Relaxed point defects in Sr3Ga2N4 (C2/c)

Each is one defect in a periodic cell, named by the atoms that it adds and removes. Nearby atoms may have rearranged, and its site needn't be the most stable one. Unless it was free, the lattice is the bulk crystal's, which may come from another functional.

Sr in place of one N atom (Ga16N31Sr25, charge +3), loosely relaxed in r2SCAN:
72
Lattice="0.2062 -8.7115 -5.7561 0.2062 8.7115 -5.7561 11.239 0 -0.0968" pbc="T T T"
Sr 11.522 0.768 -10.354
Sr 4.9 1.039 -9.461
N 9.704 -0.664 -9.269
Ga 2.602 -0.928 -9.178
Ga 8.252 3.285 -9.237
Sr 10.213 -3.174 -9.122
N 3.93 3.455 -9.128
N 10.168 2.702 -8.911
N 4.549 -1.548 -8.831
N 7.299 1.564 -8.692
N 1.711 -2.749 -8.57
Sr 7.293 -1.192 -8.329
Ga 9.186 1.011 -8.323
N 7.815 -3.709 -8.219
Ga 3.62 -3.246 -8.192
N 7.742 4.914 -8.207
Sr 11.408 -0.836 -7.345
Sr 2.802 1.862 -7.318
Sr 5.92 -5.084 -7.189
Sr 5.97 3.377 -7.223
Ga 2.544 -7.695 -6.398
N 9.522 0.627 -6.414
Sr 10.075 -5.545 -6.322
Ga 8.169 -3.332 -6.318
Sr 10.096 3.189 -6.274
N 3.995 4.843 -6.272
Ga 8.147 5.353 -6.32
N 3.954 -3.667 -6.232
N 4.42 -7.071 -6.072
Sr 4.476 -1.134 -6.101
Sr 4.46 7.335 -6.144
N 10.058 -2.735 -6.021
N 10.052 5.926 -6.035
N 1.568 -5.979 -5.782
Sr 1.535 -3.032 -5.782
N 7.215 7.097 -5.758
N 7.165 -1.647 -5.701
Sr 7.297 -7.531 -5.637
Sr 1.515 5.52 -5.483
N 2.068 8.047 -5.495
Ga 3.459 -5.391 -5.394
Ga 9.038 -1.049 -5.435
N 4.387 1.518 -5.437
Ga 9.106 7.624 -5.413
N 7.71 -4.988 -5.342
N 1.983 -0.663 -5.277
Sr 7.159 1.173 -5.345
N 1.632 2.736 -5.293
N 7.673 3.688 -5.325
Ga 3.606 3.399 -5.046
Ga 2.556 1.049 -4.695
Sr 11.07 0.891 -4.469
Sr 5.726 -3.521 -4.354
Sr 5.865 5.273 -4.337
Sr 1.06 -5.147 -3.452
N 9.38 -0.651 -3.515
Sr 9.837 -3.109 -3.383
Ga 2.477 -1.232 -3.393
Ga 8.067 3.328 -3.414
N 3.987 3.781 -3.25
N 9.929 2.716 -3.107
N 4.317 -1.783 -2.979
N 1.478 -2.849 -2.832
Sr 4.666 1.189 -2.823
N 2.059 0.645 -2.695
N 7.132 1.619 -2.719
Sr 1.434 3.217 -2.651
Sr 7.03 -1.293 -2.627
Ga 8.967 0.995 -2.475
Ga 3.351 -3.525 -2.398
Sr 11.28 -0.948 -1.672
N 9.436 0.576 -0.637

Sr in place of one N atom (Ga16N31Sr25, charge +5), loosely relaxed in r2SCAN:
72
Lattice="0.2062 -8.7115 -5.7561 0.2062 8.7115 -5.7561 11.239 0 -0.0968" pbc="T T T"
N 2.284 -0.58 -11.135
Sr 11.453 0.791 -10.363
Ga 2.73 -1.327 -9.456
Sr 4.97 1.063 -9.455
N 9.699 -0.674 -9.289
Sr 10.177 -3.207 -9.225
Ga 8.264 3.279 -9.228
N 3.897 3.4 -9.077
Sr 1.283 3.566 -9.138
N 10.185 2.679 -8.907
N 4.476 -1.46 -8.68
N 7.308 1.568 -8.686
N 1.726 -2.739 -8.604
Sr 7.317 -1.18 -8.275
Ga 9.184 1.003 -8.333
N 7.811 -3.687 -8.206
N 7.739 4.9 -8.201
Ga 3.635 -3.302 -8.076
Sr 11.291 -0.957 -7.355
Sr 2.74 1.548 -7.287
Sr 5.947 -5.069 -7.157
Sr 5.935 3.365 -7.199
Ga 2.575 -7.635 -6.388
N 9.505 0.599 -6.427
Sr 10.09 -5.503 -6.329
Ga 8.18 -3.322 -6.302
Sr 10.001 3.17 -6.301
N 3.996 4.928 -6.258
Ga 8.113 5.37 -6.336
Sr 4.536 7.378 -6.297
N 3.951 -3.674 -6.176
N 4.437 -7.056 -6.06
N 10.034 5.941 -6.088
N 10.069 -2.718 -6.001
Sr 4.539 -1.165 -5.943
N 1.571 -5.979 -5.761
N 7.193 7.126 -5.781
Sr 1.541 -3.006 -5.708
Sr 1.438 5.382 -5.736
Sr 7.317 -7.518 -5.648
N 7.17 -1.655 -5.644
Ga 3.459 -5.395 -5.355
Ga 9.029 -1.046 -5.395
N 4.373 1.559 -5.45
Ga 9.089 7.63 -5.441
N 7.739 -4.983 -5.334
N 1.987 -0.593 -5.324
Sr 7.163 1.193 -5.348
N 1.652 2.743 -5.341
N 7.643 3.721 -5.308
Ga 3.601 3.436 -5.085
Ga 2.565 1.089 -4.632
Sr 11.062 0.91 -4.521
Sr 5.769 -3.576 -4.313
Sr 5.856 5.318 -4.332
N 9.412 -0.629 -3.498
Sr 9.832 -3.111 -3.353
Ga 2.478 -1.218 -3.404
Ga 8.045 3.341 -3.404
N 3.981 3.805 -3.255
N 4.313 -1.797 -3.06
N 9.928 2.741 -3.128
N 1.486 -2.827 -2.799
Sr 4.693 1.283 -2.829
Sr 7.061 -1.266 -2.671
N 2.072 0.64 -2.669
N 7.145 1.627 -2.713
Sr 1.393 3.235 -2.669
Ga 8.987 1.028 -2.483
Ga 3.369 -3.534 -2.408
Sr 11.267 -0.883 -1.686
N 9.452 0.599 -0.634

Sr in place of one N atom (Ga16N31Sr25, charge -1), loosely relaxed in r2SCAN:
72
Lattice="0.2062 -8.7115 -5.7561 0.2062 8.7115 -5.7561 11.239 0 -0.0968" pbc="T T T"
Sr 0.374 0.875 -10.074
Sr 5.86 0.183 -9.794
Ga 2.509 -1.069 -9.188
N 9.736 -0.627 -9.196
Ga 8.274 3.324 -9.182
Sr 10.206 -3.186 -9.028
N 4.484 -1.7 -8.881
N 10.198 2.822 -8.79
N 1.615 -2.921 -8.57
N 7.436 1.677 -8.561
Sr 3.832 1.325 -8.389
Ga 3.526 -3.328 -8.192
Ga 9.268 1.057 -8.248
Sr 1.412 3.343 -8.194
N 7.72 5.005 -8.191
N 7.746 -3.763 -8.139
Sr 7.48 -1.302 -8.009
Sr 5.847 3.409 -7.274
Sr 5.738 -5.149 -7.244
Sr 0.313 -0.867 -7.198
Ga 2.497 -7.693 -6.26
N 3.925 -3.718 -6.262
N 9.547 0.596 -6.329
N 3.927 4.984 -6.301
Ga 8.083 5.422 -6.295
Sr 4.32 7.445 -6.334
Sr 10.219 -5.532 -6.184
Ga 8.179 -3.406 -6.208
Sr 4.364 -1.104 -6.175
Ga 2.236 1.213 -6.105
Sr 10.014 3.156 -6.066
Sr 7.327 -7.354 -5.985
N 4.402 -7.129 -5.875
N 10.056 -2.776 -5.936
N 9.957 5.986 -5.933
N 4.255 1.679 -5.791
N 7.131 7.227 -5.682
N 1.555 -5.967 -5.643
Sr 7.07 1.159 -5.635
N 7.25 -1.686 -5.529
Sr 1.535 -3.169 -5.432
Sr 1.443 5.545 -5.44
N 2.001 8.011 -5.405
Ga 3.441 -5.435 -5.251
N 7.689 -5.013 -5.3
Ga 9.136 -1.05 -5.317
N 1.448 2.991 -5.329
N 7.597 3.736 -5.308
Ga 9.065 7.717 -5.313
N 1.935 -0.619 -5.224
Ga 3.422 3.393 -5.227
Sr 5.696 -3.488 -4.382
Sr 11.314 0.882 -4.368
Sr 5.722 5.267 -4.363
N 3.798 -4.994 -3.386
Ga 2.377 -1.036 -3.381
N 9.496 -0.649 -3.431
Ga 7.977 3.31 -3.415
N 3.907 3.726 -3.359
Sr 4.34 1.205 -3.282
Sr 9.944 -3.158 -3.248
N 4.276 -1.63 -3.095
N 9.886 2.756 -3.08
N 1.439 -2.769 -2.766
N 7.089 1.558 -2.8
Sr 7.025 -1.214 -2.736
Sr 1.429 3.166 -2.641
Ga 3.327 -3.365 -2.459
Ga 9.025 1.022 -2.522
N 1.936 0.634 -2.402
Sr 11.266 -0.912 -1.532
N 9.448 0.656 -0.586

Sr in place of one N atom (Ga16N31Sr25, charge -3, atomic moments summing to 0.8 μB), relaxed in r2SCAN:
72
Lattice="0.2062 -8.7115 -5.7561 0.2062 8.7115 -5.7561 11.239 0 -0.0968" pbc="T T T"
N 2.33 -0.657 -10.962
Sr 0.399 0.705 -10.111
Sr 4.491 1.306 -9.293
N 9.698 -0.676 -9.246
Ga 8.274 3.348 -9.188
Ga 2.711 -1.028 -9.092
Sr 10.266 -3.232 -8.9
N 4.603 -1.592 -8.792
N 10.18 2.733 -8.827
N 7.334 1.573 -8.579
N 1.731 -2.702 -8.497
Sr 7.284 -1.237 -8.422
Ga 9.214 1.034 -8.265
N 7.807 -3.842 -8.176
N 7.815 4.992 -8.189
Ga 3.618 -3.311 -8.117
N 2.238 0.661 -8.091
Sr 1.829 3.214 -8.116
Sr 0.261 -0.703 -7.3
Sr 5.869 3.385 -7.235
Sr 5.722 -5.303 -7.09
Sr 9.441 -5.781 -6.717
N 9.617 0.615 -6.371
Ga 8.101 -3.317 -6.265
Ga 8.148 5.314 -6.278
Ga 2.665 -7.432 -6.209
N 4.13 -3.54 -6.237
Sr 4.551 -1.105 -6.199
Ga 2.618 1.056 -6.196
N 4.003 4.935 -6.206
N 4.727 -7.496 -6.102
Sr 10.109 3.119 -6.084
Sr 4.418 7.485 -6.059
N 10.008 -2.774 -5.989
N 10.076 5.842 -5.917
N 7.225 -1.555 -5.788
N 4.483 1.616 -5.8
Sr 1.405 -2.814 -5.741
N 1.614 2.755 -5.551
N 7.227 6.992 -5.618
Sr 7.155 1.113 -5.535
Sr 1.535 5.593 -5.469
Sr 7.115 -7.663 -5.411
Ga 9.143 -1.074 -5.412
N 7.602 3.667 -5.388
Ga 9.144 7.573 -5.391
N 7.549 -4.976 -5.281
N 2.126 -0.596 -5.286
Ga 3.526 3.317 -5.2
Sr 0.381 -5.356 -5.096
Ga 3.127 -4.902 -5.07
Sr 5.766 -3.386 -4.329
Sr 0.222 0.827 -4.343
Sr 5.752 5.212 -4.33
Ga 7.969 3.261 -3.554
N 9.547 -0.745 -3.539
Ga 2.509 -1.023 -3.357
N 9.858 2.596 -3.394
N 4.06 -4.893 -3.3
N 3.898 3.727 -3.315
Sr 10.116 -3.117 -3.11
Sr 4.456 1.132 -3.113
N 4.414 -1.574 -2.976
N 7.128 1.547 -2.903
Ga 8.982 0.862 -2.714
Sr 1.431 3.123 -2.672
N 1.586 -2.612 -2.5
N 2.041 0.664 -2.495
Sr 7.046 -1.221 -2.438
Ga 3.471 -3.273 -2.343
Sr 0.236 -0.611 -1.379
N 9.195 0.466 -0.735

Sr in place of one N atom (Ga16N31Sr25, charge +2, atomic moments summing to 0.6 μB), loosely relaxed in r2SCAN:
72
Lattice="0.2062 -8.7115 -5.7561 0.2062 8.7115 -5.7561 11.239 0 -0.0968" pbc="T T T"
N 2.291 -0.658 -11.041
Sr 11.459 0.737 -10.316
N 9.729 -0.693 -9.245
Sr 4.934 1.1 -9.162
Ga 8.302 3.267 -9.186
Sr 10.213 -3.191 -8.966
Ga 2.714 -0.849 -9.038
N 4.595 -1.584 -8.814
Sr 2.035 2.644 -8.848
N 10.252 2.714 -8.835
N 7.378 1.546 -8.647
N 1.776 -2.692 -8.364
Sr 7.324 -1.235 -8.375
N 7.754 -3.757 -8.235
Ga 3.66 -3.301 -8.155
Ga 9.255 1.015 -8.244
N 7.801 4.926 -8.229
Sr 5.892 -5.263 -7.267
Sr 0.294 -0.864 -7.208
Sr 5.879 3.429 -7.249
Sr 0.385 4.286 -7.2
Ga 8.15 -3.367 -6.362
N 9.554 0.589 -6.37
Ga 2.564 -7.742 -6.27
N 4.057 -3.739 -6.281
N 3.982 4.951 -6.306
Ga 8.198 5.275 -6.346
Sr 10.151 -5.597 -6.25
Ga 2.499 1.08 -6.212
Sr 4.511 7.469 -6.199
N 10.048 -2.744 -6.142
Sr 4.467 -1.184 -6.139
N 4.49 -7.167 -5.992
N 10.131 5.826 -5.963
N 4.414 1.588 -5.86
N 7.269 7.026 -5.761
N 1.676 -6.019 -5.658
N 7.213 -1.646 -5.727
Sr 9.873 2.87 -5.655
Sr 7.275 -7.555 -5.617
Sr 1.601 -3.196 -5.551
Ga 9.076 -1.02 -5.461
Ga 3.603 -5.429 -5.409
Sr 7.023 1.105 -5.449
N 1.551 2.852 -5.435
Ga 9.121 7.564 -5.382
N 7.774 -5.02 -5.341
N 2.076 -0.687 -5.272
Ga 3.503 3.323 -5.292
N 7.595 3.647 -5.306
Sr 1.78 5.66 -5.031
Sr 5.805 -3.49 -4.387
Sr 5.787 5.25 -4.393
Sr 0.248 0.728 -4.289
Sr 9.823 -3.135 -3.676
N 3.993 -5.099 -3.465
N 9.495 -0.694 -3.53
Ga 2.485 -1.128 -3.401
Ga 7.982 3.275 -3.378
N 3.89 3.746 -3.401
Sr 4.363 1.167 -3.202
N 9.907 2.695 -3.097
N 4.334 -1.702 -3.034
N 1.476 -2.895 -2.854
N 7.111 1.525 -2.8
Sr 7.065 -1.259 -2.614
Sr 1.494 3.107 -2.607
Ga 9.024 0.95 -2.536
Ga 3.378 -3.449 -2.443
N 1.962 0.551 -2.405
Sr 0.081 -0.995 -1.487
N 9.44 0.53 -0.644

Sr in place of one N atom (Ga16N31Sr25, charge +4, atomic moments summing to 0.5 μB), loosely relaxed in r2SCAN:
72
Lattice="0.2062 -8.7115 -5.7561 0.2062 8.7115 -5.7561 11.239 0 -0.0968" pbc="T T T"
Sr 11.492 0.776 -10.357
Sr 4.936 1.052 -9.459
Ga 2.643 -1.13 -9.323
N 9.699 -0.67 -9.281
Sr 10.195 -3.188 -9.176
Ga 8.257 3.282 -9.234
N 3.913 3.425 -9.102
N 10.173 2.693 -8.909
N 4.499 -1.496 -8.744
N 7.302 1.566 -8.69
N 1.719 -2.75 -8.6
Sr 7.308 -1.182 -8.298
Ga 9.185 1.008 -8.332
N 7.812 -3.695 -8.212
N 7.74 4.908 -8.206
Ga 3.626 -3.274 -8.134
Sr 11.354 -0.887 -7.357
Sr 2.774 1.711 -7.302
Sr 5.933 -5.074 -7.171
Sr 5.956 3.371 -7.208
Ga 2.558 -7.671 -6.392
N 9.511 0.615 -6.424
Sr 10.085 -5.527 -6.32
Ga 8.178 -3.328 -6.31
Sr 10.043 3.181 -6.288
N 4.001 4.884 -6.266
Ga 8.128 5.364 -6.329
N 3.948 -3.672 -6.205
Sr 4.502 7.353 -6.229
N 4.426 -7.066 -6.065
N 10.04 5.935 -6.066
N 10.067 -2.726 -6.014
Sr 4.512 -1.152 -6.005
N 1.568 -5.985 -5.771
N 7.2 7.114 -5.773
Sr 1.533 -3.016 -5.741
N 7.168 -1.652 -5.671
Sr 7.306 -7.525 -5.643
Sr 1.48 5.446 -5.618
N 2.079 8.068 -5.451
Ga 3.456 -5.395 -5.376
Ga 9.036 -1.049 -5.416
N 4.389 1.537 -5.428
Ga 9.095 7.629 -5.428
N 7.724 -4.986 -5.34
N 1.986 -0.626 -5.299
Sr 7.165 1.184 -5.34
N 1.647 2.744 -5.312
N 7.656 3.708 -5.315
Ga 3.61 3.417 -5.063
Ga 2.564 1.07 -4.658
Sr 11.064 0.904 -4.497
Sr 5.749 -3.554 -4.334
Sr 5.862 5.302 -4.332
N 9.396 -0.64 -3.508
Sr 1.067 -5.149 -3.419
Sr 9.836 -3.112 -3.37
Ga 2.476 -1.226 -3.397
Ga 8.056 3.336 -3.408
N 3.99 3.795 -3.252
N 9.929 2.731 -3.116
N 4.315 -1.792 -3.024
N 1.483 -2.839 -2.809
Sr 4.683 1.24 -2.821
Sr 7.045 -1.278 -2.657
N 2.067 0.641 -2.68
N 7.14 1.626 -2.713
Sr 1.415 3.227 -2.658
Ga 8.978 1.012 -2.478
Ga 3.361 -3.534 -2.405
Sr 11.268 -0.911 -1.68
N 9.442 0.587 -0.636

Sr in place of one N atom (Ga16N31Sr25, charge -2, atomic moments summing to 1.3 μB), loosely relaxed in r2SCAN:
72
Lattice="0.2062 -8.7115 -5.7561 0.2062 8.7115 -5.7561 11.239 0 -0.0968" pbc="T T T"
N 2.353 -0.642 -11.028
Sr 0.486 0.957 -10.106
N 9.796 -0.556 -9.258
Sr 4.593 1.26 -9.348
Ga 2.719 -0.991 -9.154
Ga 8.264 3.429 -9.178
N 4.661 -1.523 -9.018
Sr 10.254 -3.24 -8.847
N 10.193 2.882 -8.798
N 1.821 -2.709 -8.574
N 7.365 1.626 -8.603
Sr 7.398 -1.217 -8.521
Ga 3.762 -3.252 -8.335
Ga 9.257 1.117 -8.252
N 7.761 -3.841 -8.204
N 2.245 0.618 -8.087
N 7.697 5.022 -8.119
Sr 1.743 3.103 -7.949
Sr 11.473 -0.805 -7.344
Sr 5.789 3.38 -7.298
Sr 5.655 -5.347 -7.07
Sr 9.748 -5.741 -6.595
N 4.31 -3.354 -6.516
Sr 4.765 -0.99 -6.444
N 9.631 0.66 -6.361
Ga 2.937 -7.66 -6.277
Ga 8.04 -3.308 -6.317
N 3.889 4.857 -6.283
N 4.909 -7.706 -6.244
N 9.937 -2.638 -6.233
Ga 2.621 0.965 -6.159
Ga 8.064 5.309 -6.173
Sr 2.064 -2.922 -5.993
Sr 10.097 3.114 -5.957
Sr 4.531 7.322 -6.012
N 7.197 -1.528 -5.803
N 4.478 1.588 -5.838
N 10.044 5.827 -5.797
N 7.276 7.019 -5.575
Sr 7.231 -7.618 -5.488
Sr 7.183 1.155 -5.546
N 1.597 2.671 -5.471
Ga 9.097 -1.059 -5.423
Sr 1.536 5.564 -5.371
N 7.626 -4.954 -5.298
N 7.589 3.63 -5.345
Ga 9.203 7.615 -5.346
N 2.101 -0.63 -5.247
Ga 3.502 3.258 -5.219
Ga 2.438 -5.587 -5.02
Sr 11.149 -4.094 -4.616
Sr 5.565 -3.497 -4.437
Sr 0.211 0.794 -4.306
Sr 5.804 5.123 -4.319
N 9.486 -0.733 -3.546
Ga 7.972 3.231 -3.462
N 3.799 -5.04 -3.401
Ga 2.484 -1.086 -3.386
N 3.938 3.686 -3.37
N 9.888 2.622 -3.281
Sr 4.482 1.07 -3.182
N 4.319 -1.724 -2.992
N 7.131 1.505 -2.896
N 1.402 -2.731 -2.698
Ga 8.972 0.854 -2.642
Sr 9.829 -2.877 -2.479
Sr 6.862 -1.217 -2.501
Sr 1.514 3.11 -2.503
Ga 3.315 -3.385 -2.426
N 2.086 0.624 -2.439
Sr 0.318 -0.615 -1.36
N 9.358 0.487 -0.703

Sr in place of one N atom (Ga16N31Sr25, charge -4, atomic moments summing to 0.4 μB), loosely relaxed in r2SCAN:
72
Lattice="0.2062 -8.7115 -5.7561 0.2062 8.7115 -5.7561 11.239 0 -0.0968" pbc="T T T"
N 2.317 -0.674 -10.962
Sr 0.397 0.689 -10.106
N 9.7 -0.654 -9.252
Sr 4.491 1.296 -9.292
Ga 8.272 3.353 -9.184
Ga 2.712 -1.032 -9.093
Sr 10.312 -3.255 -8.936
N 4.612 -1.589 -8.79
N 10.175 2.76 -8.807
N 7.335 1.578 -8.583
N 1.756 -2.675 -8.451
Sr 7.318 -1.235 -8.422
N 7.814 -3.846 -8.171
Ga 9.224 1.061 -8.246
N 7.786 4.996 -8.191
Ga 3.622 -3.313 -8.108
N 2.236 0.663 -8.112
Sr 1.803 3.202 -8.146
Sr 0.262 -0.726 -7.301
Sr 5.873 3.381 -7.232
Sr 5.743 -5.307 -7.109
Sr 9.508 -5.759 -6.698
N 9.63 0.616 -6.365
Ga 8.114 -3.315 -6.266
Ga 8.136 5.328 -6.285
Ga 2.629 -7.408 -6.212
N 4.158 -3.559 -6.236
Sr 4.554 -1.108 -6.204
Ga 2.628 1.046 -6.223
N 4.008 4.937 -6.21
N 4.703 -7.471 -6.11
Sr 4.389 7.493 -6.059
N 10.008 -2.773 -5.954
Sr 10.151 3.172 -6.012
N 10.044 5.903 -5.989
N 7.229 -1.552 -5.789
N 4.503 1.595 -5.803
Sr 1.387 -2.842 -5.727
N 1.652 2.717 -5.609
N 7.209 7.009 -5.614
Sr 7.168 1.12 -5.532
Sr 7.114 -7.652 -5.413
Ga 9.148 -1.071 -5.399
N 7.605 3.683 -5.37
Sr 1.493 5.55 -5.433
Ga 9.133 7.592 -5.395
N 7.561 -4.975 -5.283
N 2.124 -0.61 -5.306
Ga 3.538 3.307 -5.22
Ga 3.164 -4.914 -5.083
Sr 0.435 -5.391 -5.026
Sr 5.776 -3.384 -4.329
Sr 0.219 0.829 -4.348
Sr 5.753 5.223 -4.326
N 9.535 -0.746 -3.523
Ga 7.966 3.251 -3.533
Ga 2.492 -1.031 -3.375
N 9.833 2.557 -3.363
N 4.076 -4.889 -3.303
N 3.899 3.73 -3.329
Sr 10.096 -3.124 -3.092
Sr 4.427 1.134 -3.111
N 4.4 -1.576 -2.979
N 7.1 1.531 -2.898
Ga 8.969 0.861 -2.691
Sr 1.4 3.165 -2.737
N 1.569 -2.646 -2.558
N 2.013 0.65 -2.503
Sr 7.028 -1.21 -2.435
Ga 3.461 -3.28 -2.346
Sr 0.23 -0.64 -1.376
N 9.2 0.494 -0.716

Sr in place of one Ga atom (Ga15N32Sr25, charge -1), relaxed in r2SCAN:
72
Lattice="0.2062 -8.7115 -5.7561 0.2062 8.7115 -5.7561 11.239 0 -0.0968" pbc="T T T"
Sr 11.588 0.875 -10.252
Ga 2.613 -1.043 -9.26
N 9.708 -0.66 -9.227
Ga 8.265 3.304 -9.171
Sr 10.211 -3.178 -9.145
Sr 4.578 1.146 -9.115
N 4.531 -1.559 -8.765
N 10.171 2.768 -8.833
N 1.704 -2.766 -8.6
N 7.352 1.57 -8.593
N 2.088 0.617 -8.463
Sr 1.605 3.165 -8.442
Sr 7.266 -1.164 -8.332
N 7.788 -3.705 -8.192
Ga 3.591 -3.283 -8.16
Ga 9.264 1.017 -8.237
N 7.772 4.982 -8.207
Sr 5.882 -5.196 -7.224
Sr 0.297 -0.979 -7.246
Sr 5.872 3.422 -7.203
Ga 2.525 -7.671 -6.326
Ga 8.154 -3.333 -6.288
N 9.678 0.615 -6.348
N 4.06 5.028 -6.253
Ga 8.153 5.385 -6.317
Sr 10.103 -5.545 -6.213
N 3.984 -3.699 -6.241
Sr 2.483 1.095 -6.204
Sr 4.498 7.516 -6.158
Sr 10.16 3.182 -6.122
N 4.437 -7.101 -5.952
Sr 4.438 -1.262 -6.038
N 10.035 5.991 -6.008
N 10.04 -2.79 -5.94
N 1.596 -5.955 -5.702
N 7.216 -1.6 -5.693
N 4.694 1.788 -5.658
N 7.206 7.131 -5.728
Sr 1.525 5.59 -5.589
Sr 7.17 -7.514 -5.51
Sr 1.473 -3.272 -5.395
Ga 9.128 -1.046 -5.377
Sr 7.187 1.209 -5.433
N 1.482 3.122 -5.396
Ga 9.094 7.687 -5.375
N 2.076 8.052 -5.432
Ga 3.49 -5.391 -5.334
N 7.669 -5.004 -5.318
N 7.723 3.746 -5.306
N 1.913 -0.938 -5.175
Ga 3.53 3.449 -5.182
Sr 11.337 0.811 -4.364
Sr 5.802 5.269 -4.352
Sr 5.769 -3.513 -4.326
N 9.465 -0.645 -3.462
N 3.87 -5.04 -3.396
Ga 2.418 -1.118 -3.351
Ga 8.048 3.336 -3.405
Sr 9.983 -3.176 -3.267
N 3.945 3.782 -3.308
Sr 4.432 1.232 -3.152
N 9.928 2.733 -3.073
N 4.339 -1.639 -3.011
N 7.104 1.603 -2.786
N 1.477 -2.869 -2.665
Sr 1.438 3.227 -2.72
Sr 7.051 -1.211 -2.626
N 1.951 0.635 -2.47
Ga 8.981 1.025 -2.473
Ga 3.399 -3.378 -2.39
Sr 11.271 -0.882 -1.559
N 9.376 0.637 -0.593

Ga in place of one N atom (Ga17N31Sr24, charge +2), relaxed in r2SCAN:
72
Lattice="0.2062 -8.7115 -5.7561 0.2062 8.7115 -5.7561 11.239 0 -0.0968" pbc="T T T"
N 2.293 -0.571 -10.995
Sr 11.405 0.784 -10.066
N 9.61 -0.641 -9.174
Ga 8.24 3.338 -9.157
Ga 2.619 -0.996 -9.078
Sr 10.22 -3.143 -8.991
Sr 4.49 1.201 -8.97
N 4.536 -1.541 -8.816
N 10.065 2.728 -8.701
N 7.225 1.613 -8.56
N 1.748 -2.743 -8.495
Sr 7.227 -1.193 -8.374
Ga 3.682 -3.305 -8.259
N 7.824 -3.71 -8.242
Ga 9.116 1.05 -8.151
N 7.742 5.015 -8.225
N 2.068 0.687 -8.115
Sr 1.398 3.217 -7.894
Sr 6.096 -5.263 -7.372
Sr 11.419 -0.866 -7.248
Sr 5.918 3.473 -7.239
N 4.143 -3.722 -6.391
N 3.921 4.899 -6.419
Ga 2.677 -7.746 -6.305
Ga 8.154 -3.286 -6.315
N 9.553 0.634 -6.28
Ga 8.171 5.388 -6.341
Sr 9.967 -5.531 -6.193
Ga 2.531 1.014 -6.202
Sr 4.543 7.443 -6.155
N 4.631 -7.24 -6.056
Sr 4.535 -1.164 -6.137
N 10.036 -2.729 -5.978
Sr 10.026 3.156 -6.044
N 4.427 1.577 -5.949
N 10.058 5.94 -5.911
Ga 3.89 -5.46 -5.652
N 7.188 -1.602 -5.692
N 7.202 7.094 -5.728
Sr 1.694 -2.991 -5.496
Sr 7.122 1.169 -5.5
Sr 7.162 -7.542 -5.412
N 1.604 2.714 -5.444
N 7.637 3.713 -5.369
Sr 1.563 5.627 -5.401
N 7.648 -4.979 -5.327
Ga 9.082 -1.027 -5.318
Ga 3.521 3.303 -5.322
Ga 9.072 7.649 -5.347
N 2.057 -0.62 -5.245
Ga 1.676 -5.746 -4.884
Sr 5.814 -3.419 -4.369
Sr 11.361 0.838 -4.388
Sr 5.832 5.244 -4.398
N 3.324 -5.093 -3.775
Ga 8.109 3.318 -3.49
N 3.951 3.739 -3.456
Sr 10.054 -3.198 -3.365
N 9.499 -0.67 -3.421
Ga 2.422 -1.007 -3.333
Sr 4.422 1.191 -3.239
N 4.288 -1.679 -3.087
N 9.977 2.755 -3.102
N 7.157 1.6 -2.897
Sr 1.489 3.174 -2.773
N 1.428 -2.677 -2.725
Sr 7.095 -1.171 -2.595
Ga 3.249 -3.349 -2.512
Ga 9.013 1.025 -2.48
N 1.977 0.676 -2.391
Sr 11.257 -0.865 -1.514
N 9.376 0.637 -0.56

Ga in place of one N atom (Ga17N31Sr24, charge +4), relaxed in r2SCAN:
72
Lattice="0.2062 -8.7115 -5.7561 0.2062 8.7115 -5.7561 11.239 0 -0.0968" pbc="T T T"
Sr 11.501 0.833 -10.279
Ga 2.717 -1.241 -9.378
N 9.704 -0.659 -9.269
Sr 4.742 1.163 -9.253
Sr 10.182 -3.189 -9.172
Ga 8.245 3.306 -9.241
N 10.156 2.72 -8.926
N 4.532 -1.571 -8.824
N 7.277 1.577 -8.668
Sr 1.537 3.352 -8.719
N 1.717 -2.737 -8.625
Sr 7.284 -1.192 -8.38
Ga 9.165 1.013 -8.322
N 7.8 -3.703 -8.241
Ga 3.623 -3.341 -8.185
N 7.753 4.933 -8.216
Sr 11.36 -0.918 -7.35
Sr 5.917 3.399 -7.265
Sr 5.942 -5.098 -7.211
Ga 2.544 1.16 -6.919
N 9.5 0.614 -6.421
Ga 2.576 -7.628 -6.311
N 3.953 -3.671 -6.281
Ga 8.175 -3.318 -6.346
Sr 10.036 3.179 -6.339
N 3.995 4.952 -6.291
Ga 8.14 5.369 -6.332
Sr 10.086 -5.518 -6.217
Sr 4.505 -1.168 -6.1
N 10.057 5.945 -6.063
Sr 4.557 7.416 -6.139
N 4.454 -7.089 -6.017
N 10.062 -2.726 -6.012
N 1.609 -5.965 -5.677
N 7.167 -1.626 -5.727
Sr 1.466 5.486 -5.666
N 7.215 7.101 -5.748
Sr 7.246 -7.518 -5.567
Sr 1.53 -3.078 -5.573
N 4.226 1.503 -5.645
N 1.636 2.642 -5.567
Ga 3.506 -5.349 -5.364
N 7.694 -4.973 -5.359
Ga 9.028 -1.059 -5.413
Sr 7.157 1.179 -5.416
Ga 9.105 7.646 -5.415
N 2.064 8.114 -5.379
N 1.98 -0.559 -5.319
N 7.673 3.692 -5.34
Ga 3.548 3.398 -5.247
Ga 2.528 1.133 -4.551
Sr 11.024 0.912 -4.524
Sr 5.792 -3.483 -4.371
Sr 5.844 5.229 -4.368
N 9.411 -0.64 -3.497
N 3.882 -5.074 -3.431
Sr 9.919 -3.152 -3.365
Ga 2.482 -1.174 -3.367
Ga 8.073 3.327 -3.427
N 3.9 3.709 -3.369
N 9.951 2.747 -3.085
N 4.341 -1.654 -3.008
N 1.514 -2.812 -2.801
Sr 4.691 1.18 -2.816
N 7.134 1.622 -2.757
N 2.025 0.689 -2.656
Sr 7.082 -1.27 -2.633
Sr 1.375 3.23 -2.57
Ga 8.974 1.031 -2.455
Ga 3.442 -3.417 -2.433
Sr 11.245 -0.859 -1.666
N 9.435 0.613 -0.605
